Relaxed structures: P21212 Pd7Se4(100) on F-43m ZnS(100)

1 cell of Pd7Se4(100) on 4 of ZnS(100), with [001] along [001]; the film is strained by +4.3% and +1.0% in the plane and −3.8% along its normal. The learned potential PET-MAD placed the film on the substrate, for up to three pairs of terminations. DFT then relaxed up to 6 Å on each side of the interface, with the rest of the substrate held and the rest of the film rigid, and the same atoms of each slab alone.

The interface (28 Pd, 28 S, 16 Se and 28 Zn atoms), relaxed in r2SCAN+rVV10:
100
Lattice="3.7975 3.7975 0 -7.595 7.595 0 0 0 44.8" pbc="T T F"
Zn 1.893 1.901 7.002
Zn -1.904 5.698 7.002
S -0.215 1.901 7.203
S -4.012 5.699 7.203
S 0.205 5.699 7.198
S -3.593 9.496 7.198
Zn -0.002 0.001 8.589
Zn -3.799 3.799 8.589
Zn -0.002 3.801 8.589
Zn -3.8 7.598 8.589
S -1.901 3.815 9.941
S 1.896 3.783 9.939
S -5.698 7.613 9.941
S -1.901 7.58 9.939
Zn -1.898 1.899 11.28
Zn 1.899 1.901 11.301
Zn -5.696 5.696 11.28
Zn -1.898 5.698 11.301
S 0 1.899 12.623
S -3.798 5.696 12.623
S 0 5.696 12.623
S -3.798 9.494 12.623
Zn 0 0 13.966
Zn -3.798 3.798 13.966
Zn 0 3.798 13.966
Zn -3.798 7.595 13.966
S -1.899 3.797 15.308
S 1.899 3.797 15.308
S -5.696 7.595 15.308
S -1.899 7.595 15.308
Zn -1.899 1.899 16.651
Zn 1.899 1.899 16.651
Zn -5.696 5.696 16.651
Zn -1.899 5.696 16.651
S 0 1.899 17.994
S -3.798 5.696 17.994
S 0 5.696 17.994
S -3.798 9.494 17.994
Zn 0.009 3.793 19.336
Zn -7.578 7.605 19.338
Zn -3.774 7.596 19.319
Zn -0.014 7.588 19.344
S -1.895 3.721 20.664
S 1.912 3.805 20.675
S -1.912 7.598 20.697
S -5.659 7.651 20.657
Zn -1.938 5.617 21.958
Zn -5.696 5.77 21.979
Zn -5.602 9.534 22.042
Zn 1.903 5.652 22.089
S 0.101 1.805 23.347
S -3.828 5.605 23.329
S -0.083 5.694 23.335
S -3.718 9.697 23.44
Zn -3.277 7.61 24.221
Zn -0.093 3.767 24.535
Pd -0.709 7.578 24.787
Pd -6.93 7.733 24.976
Se -1.939 2.989 25.967
Pd 1.928 4.207 26.062
Se -5.766 9.363 26.457
Pd -3.613 7.676 26.677
Se -1.477 6.476 26.785
Pd -3.373 4.792 27.037
Pd -3.583 10.211 27.409
Pd -0.359 4.126 27.463
Pd -0.108 1.48 27.952
Se -5.098 6.341 28.143
Pd -1.494 7.828 28.922
Se 1.394 5.007 28.97
Pd -2.314 3.62 29.347
Pd -4.169 8.137 29.581
Se 1.131 1.562 30.108
Pd 3.003 3.399 30.124
Se -2.072 5.856 30.183
Pd 0.085 3.844 30.717
Pd -4.337 5.657 30.994
Se -2.954 9.349 31.341
Pd -0.108 6.605 31.408
Se -1.619 3.064 32.324
Pd -6.525 7.841 32.252
Pd 2.014 4.444 32.669
Pd -3.785 7.64 32.933
Se 1.925 2.176 33.449
Pd -3.362 4.729 33.506
Se -1.521 6.546 33.484
Pd -0.433 4.302 34.058
Pd -3.456 10.07 34.335
Pd -0.036 1.605 34.701
Se -4.881 6.328 34.794
Se 1.413 5.177 35.483
Pd -1.488 7.691 35.637
Pd -2.523 3.718 36
Pd -4.108 8.264 36.266
Pd 3.086 3.593 36.727
Se 1.112 1.684 36.893
Pd -0.02 3.875 36.949
Se -1.845 5.755 37.133
Pd -4.341 5.777 37.293
Se -2.916 9.642 37.829

The interface (28 Pd, 28 S, 16 Se and 28 Zn atoms), relaxed in r2SCAN+rVV10:
100
Lattice="3.7975 3.7975 0 -7.595 7.595 0 0 0 44.8" pbc="T T F"
Zn 1.893 1.901 6.987
Zn -1.904 5.698 6.987
S -0.215 1.901 7.187
S -4.012 5.699 7.187
S 0.205 5.699 7.183
S -3.593 9.496 7.183
Zn -0.002 0.001 8.574
Zn -3.799 3.799 8.574
Zn -0.002 3.801 8.574
Zn -3.8 7.598 8.574
S -1.901 3.815 9.926
S 1.896 3.783 9.924
S -5.698 7.613 9.926
S -1.901 7.58 9.924
Zn -1.898 1.899 11.264
Zn 1.899 1.901 11.286
Zn -5.696 5.696 11.264
Zn -1.898 5.698 11.286
S 0 1.899 12.608
S -3.798 5.696 12.608
S 0 5.696 12.608
S -3.798 9.494 12.608
Zn 0 0 13.95
Zn -3.798 3.798 13.95
Zn 0 3.798 13.95
Zn -3.798 7.595 13.95
S -1.899 3.797 15.293
S 1.899 3.797 15.293
S -5.696 7.595 15.293
S -1.899 7.595 15.293
Zn -1.899 1.899 16.636
Zn 1.899 1.899 16.636
Zn -5.696 5.696 16.636
Zn -1.899 5.696 16.636
S 0 1.899 17.978
S -3.798 5.696 17.978
S 0 5.696 17.978
S -3.798 9.494 17.978
Zn 0.005 0.004 19.335
Zn 0.032 3.801 19.314
Zn -3.82 7.595 19.308
Zn -0.042 7.589 19.315
S -1.905 3.799 20.597
S 1.907 3.833 20.68
S -5.684 7.6 20.68
S -1.943 7.582 20.669
Zn -1.801 1.975 22.007
Zn -1.966 5.638 21.961
Zn -5.656 9.52 22.029
Zn -1.972 9.489 22.006
S -0.05 5.797 23.236
S 0.047 1.842 23.352
S -3.85 5.464 23.389
S -3.784 9.65 23.421
Zn -3.735 7.572 24.102
Zn 0.313 3.824 24.333
Pd -0.522 7.404 24.902
Pd -1.682 3.289 25.933
Se 2.116 4.513 25.856
Se -1.535 5.713 26.371
Pd -3.586 7.343 26.57
Se -5.788 8.477 26.565
Pd -3.914 10.331 26.774
Pd 0.654 3.255 27.327
Pd -3.738 4.809 27.293
Pd 0.441 5.934 27.827
Se -2.219 8.803 27.97
Pd -5.826 7.3 28.757
Se -1.094 2.466 28.858
Pd 2.61 3.863 29.179
Pd -3.133 6.999 29.433
Pd -2.718 4.102 29.962
Se -0.844 5.968 29.951
Se -5.232 9.24 30.03
Pd 0.201 3.688 30.569
Pd -2.973 9.471 30.842
Se -4.358 5.78 31.185
Pd 0.394 0.924 31.256
Pd -0.791 7.288 32.095
Se 1.906 4.471 32.17
Pd -1.739 3.088 32.511
Pd -3.527 7.483 32.781
Se -1.583 5.344 33.314
Se -5.795 8.556 33.327
Pd -3.955 10.382 33.339
Pd 0.675 3.185 33.87
Pd -3.793 5.082 34.212
Pd 0.392 5.919 34.557
Se -2.374 8.769 34.579
Se -1.074 2.349 35.422
Pd -5.768 7.31 35.425
Pd 2.62 3.754 35.745
Pd -3.106 6.993 36.194
Pd -2.764 3.973 36.603
Se -0.764 5.952 36.732
Se -5.1 9.244 36.895
Pd 0.2 3.674 36.974
Pd -2.691 9.438 37.38
Pd 0.404 0.847 37.645
Se -4.133 5.579 37.851

The strained slab of P21212 Pd7Se4(100) alone (28 Pd and 16 Se atoms), relaxed in r2SCAN+rVV10:
44
Lattice="3.7975 3.7975 0 -7.595 7.595 0 0 0 25.6" pbc="T T F"
Se 1.919 4.121 6.594
Pd -1.931 2.693 6.976
Pd -1.173 7.301 7.096
Se -1.442 5.008 7.603
Pd -3.912 7.597 7.724
Se -6.169 8.514 7.729
Pd -4.016 10.492 7.9
Pd 0.441 3.195 8.281
Pd -3.555 5.087 8.74
Se -2.192 8.721 8.983
Pd 0.413 5.904 9.08
Pd -5.878 7.243 9.87
Se -1.107 2.433 10.052
Pd 2.534 3.816 10.308
Pd -3.119 7.076 10.628
Pd -2.729 4.07 11.181
Se -0.908 5.931 11.162
Se -5.231 9.175 11.172
Pd 0.185 3.686 11.733
Pd -2.988 9.469 12.006
Se -4.373 5.778 12.348
Pd 0.378 0.922 12.419
Se 1.89 4.469 13.334
Pd -0.807 7.287 13.259
Pd -1.755 3.087 13.675
Pd -3.542 7.481 13.944
Se -1.599 5.342 14.478
Se -5.81 8.555 14.491
Pd -3.971 10.38 14.503
Pd 0.659 3.184 15.034
Pd -3.808 5.08 15.376
Pd 0.377 5.917 15.72
Se -2.389 8.767 15.743
Se -1.09 2.347 16.585
Pd -5.784 7.308 16.589
Pd 2.604 3.752 16.909
Pd -3.122 6.991 17.358
Pd -2.78 3.971 17.767
Se -0.78 5.95 17.896
Pd 0.184 3.672 18.138
Se -5.116 9.242 18.059
Pd -2.707 9.436 18.544
Pd 0.388 0.845 18.809
Se -4.149 5.577 19.015

The interface (28 Pd, 28 S, 16 Se and 28 Zn atoms), relaxed in r2SCAN+rVV10:
100
Lattice="3.7975 3.7975 0 -7.595 7.595 0 0 0 46.08" pbc="T T F"
S -0.005 1.899 7.002
S -3.802 5.696 7.002
Zn -0.004 0.452 8.611
Zn -0.002 3.349 8.61
Zn -3.801 4.25 8.611
Zn -3.8 7.146 8.61
S -1.902 3.8 9.873
S 1.893 3.801 9.875
S -5.699 7.598 9.873
S -1.905 7.598 9.875
Zn -1.876 5.699 11.227
Zn 1.87 5.699 11.229
Zn -5.673 9.497 11.227
Zn -1.927 9.497 11.229
S -0.003 1.899 12.555
S -3.8 5.696 12.555
S -0.003 5.697 12.584
S -3.8 9.494 12.584
Zn 0 0 13.91
Zn -3.798 3.798 13.91
Zn 0 3.798 13.91
Zn -3.798 7.595 13.91
S -1.899 3.797 15.253
S 1.899 3.797 15.253
S -5.696 7.595 15.253
S -1.899 7.595 15.253
Zn -1.899 1.899 16.595
Zn 1.899 1.899 16.595
Zn -5.696 5.696 16.595
Zn -1.899 5.696 16.595
S 0 1.899 17.938
S -3.798 5.696 17.938
S 0 5.696 17.938
S -3.798 9.494 17.938
Zn 0 0 19.28
Zn -3.798 3.798 19.28
Zn 0 3.798 19.28
Zn -3.798 7.595 19.28
S -1.886 3.79 20.617
S -5.709 7.644 20.593
S -1.885 7.562 20.621
S 1.886 3.775 20.659
Zn -5.638 5.737 21.863
Zn 1.82 1.872 22.04
Zn -1.82 5.661 21.999
Zn 1.848 5.702 21.953
S -3.781 5.664 23.215
S -3.742 9.415 23.168
S -0.129 1.893 23.413
S 0.059 5.711 23.419
Zn -3.335 7.541 24.588
Zn -3.908 11.169 24.594
Zn -0.261 3.831 24.802
Zn -0.165 7.698 24.761
S -5.558 7.669 25.288
S -2.029 4.756 25.959
Pd 0.734 1.863 26.238
Pd -1.821 7.05 26.568
Se -4.67 10.341 26.894
Pd -4.589 7.814 27.342
Pd -2.952 3.415 27.616
Se -5.006 5.325 27.823
Pd 1.256 4.221 28.001
Se -0.774 2.318 28.09
Pd -7.132 7.608 28.613
Pd -2.82 5.852 28.892
Se -0.422 5.978 29.326
Pd -3.066 8.672 29.332
Pd -0.54 3.663 30.186
Se -5.38 8.431 30.204
Pd 2.344 3.244 30.558
Pd -3.267 3.873 30.867
Se -1.214 1.69 31.439
Pd -3.751 6.806 31.448
Se -1.731 8.778 31.426
Pd -6.642 7.249 31.988
Pd 0.328 5.264 32.266
Se -2.086 5.159 32.613
Pd 0.76 2.415 32.68
Pd -1.86 7.449 33.524
Se -4.549 10.266 33.596
Pd -4.713 7.849 33.941
Pd -2.917 3.45 34.205
Se -4.802 5.581 34.721
Se -0.653 2.356 34.756
Pd 1.303 4.337 34.778
Pd -7.16 7.707 35.33
Pd -2.588 5.881 35.607
Pd -2.966 8.807 35.973
Se -0.216 5.935 36.065
Se -5.315 8.582 36.755
Pd -0.621 3.501 36.909
Pd 2.142 3.326 37.272
Pd -3.241 4.074 37.538
Pd -3.642 6.998 37.998
Pd -6.748 7.281 38.221
Se -1.818 8.886 38.165
Se -0.978 1.565 38.405
Pd 0.324 5.384 38.564
Se -2.049 5.452 39.1
